Crystal record: KRb3Pd2H4 (Amm2)

This crystal was modelled from Rb2PdH2 (I4/mmm; itself a constructed crystal) by replacing 25% of the Rb by K in an ordered pattern.

Method
The geometry is from r2SCAN (our DFT code, 500 eV cutoff) under symmetry constraints. Single-point runs followed with the hybrid HSE06 (Quantum ESPRESSO). Values from PBEsol (our DFT code) follow a separate relaxation.

Computing times, on virtual CPUs of a shared AMD EPYC server
Method | k-points | One run
r2SCAN (our DFT code) | 4×4×4 | 61 s on 1 CPU
PBEsol (our DFT code) | 4×4×4 | 30 s on 1 CPU
HSE06 (Quantum ESPRESSO) | 3×2×3 | not given
DD-RSH-CAM (our DFT code) | 3×2×3 | 76 s on 1 CPU
One run is the wall time to compute the 10-atom cell from scratch, at fixed geometry with those k-points, plus any analysis of its bands, orbitals and charges, which differs between methods. One run of DD-RSH-CAM (our DFT code) leaves out the run for its permittivity.

The HSE06 k-mesh misses a band edge, which was reached by a step of 0.35 eV along the r2SCAN bands.

Structure
The crystal is orthorhombic, Amm2 (No. 38), with a = 6.021 Å, b = 6.024 Å, c = 12.664 Å. Its sites are H 2b (1/2, 0, 0.6369), 2a (0, 0, 0.1296), 2a (0, 0, 0.8629), 2b (1/2, 0, 0.3692); K 2b (1/2, 0, 0.8693); Rb 2a (0, 0, 0.3620), 2a (0, 0, 0.6349), 2b (1/2, 0, 0.1370); Pd 2a (0, 0, 0.9960), 2b (1/2, 0, 0.5022).

Properties
Property | r2SCAN | HSE06 | PBEsol
Band gap (eV) | 1.21 | 1.61 | 0.91
Formation energy (eV/atom) | −0.296 | n/a | −0.224
Volume per atom (Å³) | 22.96 | n/a | 22.19
Mean static permittivity | 9.0 | n/a | n/a
Bulk modulus (GPa) | n/a | n/a | 17

In r2SCAN the gap is indirect; the valence edge is mainly Pd d and Pd s; the conduction edge is mainly K s and Rb s. The hybrid DD-RSH-CAM in our DFT code disagrees on the band gap, giving 2.21 eV.

Stability
At 0 K, r2SCAN finds no imaginary vibration at the zone centre. Its r2SCAN energy of mixing from Rb2PdH2 and K2PdH2 in the I4/mmm structure is +4 meV/atom.